Relaxed surfaces of Ca4Fe2O7 (Cmce)

Miller indices refer to the conventional cell with roughly a = 12.1 Å, b = 5.3 Å, c = 10.1 Å. A slab's termination, or an adsorbate's site, needn't be the most stable one. Unless it was free, the lattice is the bulk crystal's, which may come from another functional.

A (100) slab (16 Ca, 8 Fe and 28 O atoms), relaxed in r2SCAN:
52
Lattice="5.1895 0 0 0 9.8611 0 0 0 25.539" pbc="T T F"
O 1.376 1.21 7.537
O 3.972 3.722 7.537
O 1.219 6.14 7.537
O 3.812 8.652 7.537
Ca 3.968 1.175 7.631
Ca 1.372 3.755 7.631
Ca 3.817 6.105 7.631
Ca 1.223 8.686 7.631
O 0.001 -0.001 9.577
Fe 1.296 1.363 9.569
O 3.108 1.873 9.58
O 0.513 3.057 9.581
Fe 3.89 3.567 9.569
O 2.594 4.93 9.577
Fe 1.299 6.294 9.569
O 4.676 6.803 9.58
O 2.082 7.988 9.581
Fe 3.894 8.498 9.569
Ca 4.01 1.195 11.574
Ca 1.415 3.735 11.574
Ca 3.775 6.126 11.574
Ca 1.18 8.665 11.574
O 1.369 1.218 11.652
O 3.963 3.713 11.652
O 1.226 6.148 11.652
O 3.821 8.643 11.652
O 3.963 1.218 13.887
O 1.368 3.713 13.887
O 3.821 6.148 13.887
O 1.227 8.643 13.887
Ca 1.415 1.195 13.965
Ca 4.01 3.735 13.965
Ca 1.18 6.126 13.965
Ca 3.775 8.665 13.965
O 2.596 -0.001 15.962
Fe 3.891 1.363 15.97
O 0.513 1.873 15.959
O 3.107 3.057 15.958
Fe 1.295 3.567 15.97
O 5.189 4.93 15.962
Fe 3.894 6.294 15.97
O 2.081 6.803 15.959
O 4.677 7.988 15.958
Fe 1.299 8.498 15.97
Ca 1.373 1.175 17.908
Ca 3.967 3.755 17.908
Ca 1.222 6.105 17.908
Ca 3.818 8.686 17.908
O 3.971 1.21 18.002
O 1.377 3.722 18.002
O 3.813 6.14 18.002
O 1.218 8.652 18.002

A (310) slab (32 Ca, 16 Fe and 56 O atoms), relaxed in r2SCAN with the first 38 atoms held:
104
Lattice="9.8611 0 0 0 10.0597 0 0 0 28.1726" pbc="T T F"
O 6.817 6.42 11.929
Ca 3.734 3.695 12.265
O 1.217 0.259 12.441
O 1.217 3.677 12.362
O 6.147 3.777 12.445
Ca 8.665 3.869 12.407
Fe 8.496 7.038 12.434
Ca 3.734 0.167 12.478
O 6.147 0.36 12.523
Fe 3.566 7.058 12.451
Ca 8.665 0.341 12.621
O 1.887 7.676 12.957
O 4.931 8.052 13.265
O 7.975 8.428 13.572
Ca 1.196 5.703 13.908
O 3.714 5.684 14.006
Ca 1.196 2.175 14.122
O 3.714 2.267 14.084
O 8.644 5.785 14.088
Ca 6.127 5.877 14.051
Fe 6.296 9.046 14.078
Fe 1.365 9.066 14.095
O 8.644 2.368 14.167
Ca 6.127 2.349 14.264
O 3.044 9.684 14.6
O 0 0 14.908
O 6.817 0.376 15.216
O 1.217 7.692 15.65
Ca 3.734 7.711 15.552
Fe 3.566 1.014 15.738
Fe 8.496 0.994 15.721
O 1.217 4.275 15.728
O 6.147 7.793 15.732
Ca 8.665 7.885 15.694
Ca 3.734 4.183 15.765
O 6.147 4.375 15.81
Ca 8.665 4.357 15.908
O 1.887 1.632 16.244
O 3.61 4.658 7.744
Ca 1.216 4.775 7.679
Fe 1.409 1.086 7.814
O 3.098 1.725 7.807
O 8.795 4.839 7.761
O 9.785 2.049 7.95
Ca 6.005 4.47 7.903
O 6.958 2.488 8.353
Fe 8.54 3.254 8.768
Fe 3.463 3.179 9.006
Ca 8.278 0.28 9.137
O 1.334 9.915 9.132
Ca 3.93 0.04 9.211
O 1.27 6.387 9.245
O 6.108 6.33 9.305
Ca 3.772 6.373 9.317
Ca 8.594 6.367 9.454
O 6.114 10.018 9.479
O 1.705 3.653 9.565
O 4.939 3.929 9.959
O 7.917 4.326 10.263
Ca 6.199 1.964 10.642
O 3.604 1.711 10.713
O 3.698 8.333 10.741
O 8.689 1.726 10.801
Ca 1.158 1.792 10.784
Fe 6.273 5.001 10.824
Fe 1.366 5.075 10.788
Ca 1.168 8.29 10.765
O 8.637 8.434 10.771
Ca 6.154 8.42 10.973
O 3.077 5.641 11.307
O 9.822 6.013 11.608
O 4.892 2.039 16.565
O 8.007 2.41 16.865
Ca 1.223 9.691 17.199
Fe 1.342 3.05 17.349
Fe 6.297 2.977 17.385
O 3.759 6.326 17.371
Ca 6.088 6.26 17.388
O 3.706 9.677 17.402
Ca 6.099 9.822 17.407
O 8.629 9.779 17.432
Ca 1.268 6.088 17.53
O 8.535 6.341 17.46
O 2.987 3.726 17.91
O 0.008 4.122 18.213
O 6.636 4.399 18.607
Ca 3.664 1.685 18.719
O 1.184 8.093 18.694
O 1.177 1.722 18.868
O 6.201 1.665 18.928
Ca 8.703 1.678 18.856
Ca 3.348 7.772 19.035
Ca 8.86 8.012 18.961
O 6.264 8.196 19.041
Fe 8.393 4.873 19.167
Fe 3.609 4.798 19.404
O 2.027 5.564 19.82
O 4.854 6.003 20.223
Ca 1.075 3.582 20.27
O 3.864 3.213 20.411
O 8.54 3.394 20.429
O 8.029 6.327 20.365
Fe 6.34 6.966 20.359
Ca 6.147 3.277 20.494
